Relaxed structures from a DFT study of the reaction H2S(g) → SH* + H* (dissociative adsorption; SH goes to the In atom and H to the P atom) at two top atoms that surface each other across a trough (bare In and bare P) on clean InP(110)

They can include metastable forms, forms that only their symmetry keeps from distorting, and reference structures, such as a clean host or a free molecule. Many lattices were held, and may come from another functional. Learned potentials proposed many of the starting structures, and made any amorphous part.

A slab (14 H, 30 In, 30 P and 1 S atoms), relaxed in r2SCAN+rVV10 with the first 24 atoms held:
75
Lattice="12.4857 0 0 0 11.7716 0 0 0 25" pbc="T T F"
H 0 1.01 6
H 4.162 1.01 6
H 8.324 1.01 6
H 0 6.896 6
H 4.162 6.896 6
H 8.324 6.896 6
H 2.081 3.589 6.261
H 6.243 3.589 6.261
H 10.405 3.589 6.261
H 2.081 9.475 6.261
H 6.243 9.475 6.261
H 10.405 9.475 6.261
In 0 0 7.429
In 4.162 0 7.429
In 8.324 0 7.429
P 2.081 4.414 7.429
P 6.243 4.414 7.429
P 10.405 4.414 7.429
In 0 5.886 7.429
In 4.162 5.886 7.429
In 8.324 5.886 7.429
P 2.081 10.3 7.429
P 6.243 10.3 7.429
P 10.405 10.3 7.429
P 4.165 1.399 9.525
P 8.33 1.385 9.535
P 12.483 1.394 9.528
In 2.079 2.87 9.485
In 6.254 2.866 9.477
In 10.404 2.872 9.484
P 0 7.27 9.543
P 4.165 7.263 9.538
P 8.325 7.277 9.536
In 2.088 8.734 9.457
In 6.239 8.744 9.475
In 10.406 8.748 9.481
P 2.087 4.307 11.595
P 6.258 4.307 11.583
P 10.399 4.323 11.589
In 0.004 5.789 11.604
In 4.18 5.782 11.603
In 8.319 5.81 11.601
P 2.081 10.2 11.555
P 6.248 10.176 11.601
P 10.397 10.18 11.608
In 4.179 11.666 11.553
In 8.318 11.678 11.588
In 12.472 11.664 11.56
P 0.003 1.437 13.604
P 4.176 1.43 13.608
In 2.135 8.646 13.595
P 8.3 1.417 13.655
In 10.386 2.896 13.739
P 4.184 7.19 13.703
P 0.01 7.252 13.72
P 8.325 7.265 13.716
In 6.217 8.709 13.736
In 2.105 2.927 13.781
In 6.227 2.956 13.782
In 10.414 8.727 13.75
In 8.332 11.31 15.309
In 4.385 11.395 15.295
In 12.273 11.409 15.293
In 0.024 5.332 15.392
In 8.278 5.355 15.394
P 2.087 10.329 15.591
In 4.104 5.642 15.794
P 2.08 4.084 16.007
P 10.389 4.127 15.979
P 6.191 4.152 16.006
P 6.295 10.009 15.992
P 10.373 10.015 16.009
H 2.141 9.415 16.676
H 4.811 8.045 17.282
S 3.76 7.273 17.616

A slab (14 H, 30 In, 30 P and 1 S atoms), relaxed in r2SCAN+rVV10 with the first 24 atoms held:
75
Lattice="12.4857 0 0 0 11.7716 0 0 0 25" pbc="T T F"
H 0 1.01 6
H 4.162 1.01 6
H 8.324 1.01 6
H 0 6.896 6
H 4.162 6.896 6
H 8.324 6.896 6
H 2.081 3.589 6.261
H 6.243 3.589 6.261
H 10.405 3.589 6.261
H 2.081 9.475 6.261
H 6.243 9.475 6.261
H 10.405 9.475 6.261
In 0 0 7.429
In 4.162 0 7.429
In 8.324 0 7.429
P 2.081 4.414 7.429
P 6.243 4.414 7.429
P 10.405 4.414 7.429
In 0 5.886 7.429
In 4.162 5.886 7.429
In 8.324 5.886 7.429
P 2.081 10.3 7.429
P 6.243 10.3 7.429
P 10.405 10.3 7.429
P 4.16 1.396 9.528
P 8.324 1.39 9.53
P 12.482 1.392 9.533
In 2.076 2.868 9.485
In 6.243 2.865 9.48
In 10.401 2.869 9.482
P 0.005 7.275 9.536
P 4.166 7.268 9.534
P 8.328 7.274 9.536
In 2.09 8.746 9.474
In 6.243 8.744 9.474
In 10.41 8.751 9.482
P 2.081 4.297 11.604
P 6.25 4.293 11.599
P 10.409 4.297 11.601
In 0.004 5.783 11.582
In 4.167 5.773 11.581
In 8.327 5.78 11.582
P 2.087 10.199 11.581
P 6.247 10.196 11.582
P 10.409 10.193 11.597
In 0.003 11.68 11.58
In 4.168 11.684 11.574
In 8.327 11.679 11.578
P 4.171 7.257 13.643
P 0.022 1.396 13.668
P 4.166 1.409 13.66
P 8.318 1.394 13.667
P 0.01 7.275 13.667
P 8.327 7.269 13.669
In 2.105 8.736 13.704
In 6.237 8.737 13.709
In 10.409 8.739 13.737
In 2.096 2.903 13.787
In 6.241 2.897 13.781
In 10.412 2.857 13.755
In 0.014 5.387 15.339
In 8.325 5.379 15.34
In 4.169 11.289 15.301
In 8.358 11.274 15.317
In 12.475 11.273 15.315
In 4.171 5.549 15.523
P 2.091 10.033 15.932
P 6.251 10.038 15.933
P 10.415 4.146 15.973
P 2.096 4.17 15.998
P 6.242 4.162 15.993
P 10.416 10.009 15.978
H 3.2 8.144 17.114
H 5.157 8.15 17.111
S 4.182 7.328 17.611

A slab (14 H, 30 In, 30 P and 1 S atoms), relaxed in r2SCAN+rVV10 with the first 24 atoms held:
75
Lattice="12.4857 0 0 0 11.7716 0 0 0 25" pbc="T T F"
H 0 1.01 6
H 4.162 1.01 6
H 8.324 1.01 6
H 0 6.896 6
H 4.162 6.896 6
H 8.324 6.896 6
H 2.081 3.589 6.261
H 6.243 3.589 6.261
H 10.405 3.589 6.261
H 2.081 9.475 6.261
H 6.243 9.475 6.261
H 10.405 9.475 6.261
In 0 0 7.429
In 4.162 0 7.429
In 8.324 0 7.429
P 2.081 4.414 7.429
P 6.243 4.414 7.429
P 10.405 4.414 7.429
In 0 5.886 7.429
In 4.162 5.886 7.429
In 8.324 5.886 7.429
P 2.081 10.3 7.429
P 6.243 10.3 7.429
P 10.405 10.3 7.429
P -0.001 1.39 9.532
P 4.162 1.396 9.527
P 8.328 1.393 9.531
In 2.077 2.867 9.481
In 6.246 2.867 9.481
In 10.408 2.868 9.482
P 0.001 7.273 9.537
P 4.163 7.269 9.534
P 8.328 7.274 9.535
In 2.085 8.748 9.479
In 6.242 8.744 9.473
In 10.409 8.752 9.482
P 2.079 4.298 11.598
P 6.248 4.297 11.599
P 10.406 4.297 11.603
In 0.001 5.783 11.584
In 4.163 5.774 11.579
In 8.326 5.783 11.582
P 2.084 10.197 11.588
P 6.246 10.197 11.58
P 10.408 10.192 11.598
In 0.003 11.679 11.582
In 4.166 11.683 11.572
In 8.327 11.679 11.578
P 4.161 7.266 13.638
P 0.018 1.395 13.668
P 4.165 1.412 13.653
P 8.322 1.39 13.669
P 0.008 7.271 13.67
P 8.329 7.278 13.667
In 2.092 8.745 13.725
In 6.234 8.738 13.705
In 10.415 8.744 13.742
In 2.091 2.9 13.778
In 6.245 2.889 13.772
In 10.414 2.859 13.759
In 8.329 5.384 15.332
In 0 11.274 15.322
In 4.141 11.292 15.295
In 8.35 11.271 15.326
In 0.018 5.39 15.351
In 4.17 5.542 15.493
P 6.23 10.045 15.925
P 10.414 4.149 15.977
P 2.101 4.166 15.991
P 6.244 4.166 15.979
P 2.086 10.025 15.961
P 10.415 10.016 15.981
H 5.045 8.263 17.048
S 4.228 7.319 17.629
H 5.269 6.677 18.19

A slab (14 H, 30 In, 30 P and 1 S atoms), relaxed in r2SCAN+rVV10 with the first 24 atoms held:
75
Lattice="12.4857 0 0 0 11.7716 0 0 0 25" pbc="T T F"
H 0 1.01 6
H 4.162 1.01 6
H 8.324 1.01 6
H 0 6.896 6
H 4.162 6.896 6
H 8.324 6.896 6
H 2.081 3.589 6.261
H 6.243 3.589 6.261
H 10.405 3.589 6.261
H 2.081 9.475 6.261
H 6.243 9.475 6.261
H 10.405 9.475 6.261
In 0 0 7.429
In 4.162 0 7.429
In 8.324 0 7.429
P 2.081 4.414 7.429
P 6.243 4.414 7.429
P 10.405 4.414 7.429
In 0 5.886 7.429
In 4.162 5.886 7.429
In 8.324 5.886 7.429
P 2.081 10.3 7.429
P 6.243 10.3 7.429
P 10.405 10.3 7.429
P 0 1.392 9.531
P 4.162 1.393 9.532
P 8.327 1.393 9.53
In 2.079 2.867 9.482
In 6.244 2.866 9.481
In 10.407 2.868 9.481
P 0.002 7.275 9.534
P 4.163 7.271 9.53
P 8.327 7.275 9.534
In 6.242 8.747 9.476
In 2.086 8.75 9.48
In 10.408 8.752 9.483
P 2.081 4.298 11.601
P 6.245 4.295 11.601
P 10.405 4.3 11.599
In 0.002 5.783 11.579
In 4.164 5.777 11.574
In 8.323 5.783 11.578
P 2.084 10.199 11.59
P 6.246 10.195 11.588
P 10.406 10.196 11.596
In 0.004 11.68 11.579
In 4.167 11.684 11.583
In 8.324 11.68 11.576
P 4.16 7.276 13.628
P 0.014 1.399 13.664
P 4.164 1.392 13.679
P 8.32 1.392 13.667
P 0.003 7.278 13.66
P 8.327 7.281 13.66
In 6.235 8.745 13.725
In 2.087 8.751 13.731
In 10.41 8.752 13.742
In 2.095 2.887 13.776
In 6.239 2.879 13.77
In 10.409 2.859 13.751
In 0.008 5.392 15.326
In 8.33 5.387 15.318
In 4.159 11.263 15.331
In 8.326 11.269 15.319
In 12.479 11.281 15.319
In 4.172 5.528 15.448
P 10.412 4.149 15.971
P 2.097 4.179 15.982
P 6.243 4.171 15.974
P 2.069 10.026 15.967
P 6.245 10.015 15.965
P 10.406 10.029 15.974
S 4.217 7.323 17.637
H 5.362 6.793 18.105
H 3.468 6.476 18.369
